Relaxed crystal structures

MnTiCl4 (P2/m), relaxed in r2SCAN+U+rVV10:
{"group": "P2/m", "cell": {"a": 6.398, "b": 3.7, "c": 5.796, "beta": 89.73}, "sites": [["Ti", "1a", 0, 0, 0], ["Mn", "1e", 0.5, 0.5, 0], ["Cl", "2m", 0.3357, 0, 0.2402], ["Cl", "2n", 0.8319, 0.5, 0.2408]]}

AgMnCl3 (Pm-3m), relaxed in r2SCAN+U+rVV10:
{"group": "Pm-3m", "cell": {"a": 4.89}, "sites": [["Ag", "1a", 0, 0, 0], ["Mn", "1b", 0.5, 0.5, 0.5], ["Cl", "3c", 0, 0.5, 0.5]]}

Mn3TeCl4 (P3m1), relaxed in r2SCAN+U+rVV10:
{"group": "P3m1", "cell": {"a": 3.844, "c": 14.761}, "sites": [["Te", "1b", "1/3", "2/3", 0], ["Mn", "1a", 0, 0, 0.1223], ["Mn", "1a", 0, 0, 0.8777], ["Cl", "1c", "2/3", "1/3", 0.2107], ["Cl", "1c", "2/3", "1/3", 0.7894], ["Cl", "1b", "1/3", "2/3", 0.4105], ["Mn", "1c", "2/3", "1/3", 0.5], ["Cl", "1a", 0, 0, 0.5894]]}

Mn3TeCl4 (R-3m), relaxed in r2SCAN+U+rVV10:
{"group": "R-3m", "cell": {"a": 3.841, "c": 44.364}, "sites": [["Te", "3a", 0, 0, 0], ["Mn", "6c", 0, 0, 0.2924], ["Mn", "3b", 0, 0, 0.5], ["Cl", "6c", 0, 0, 0.4036], ["Cl", "6c", 0, 0, 0.1965]]}
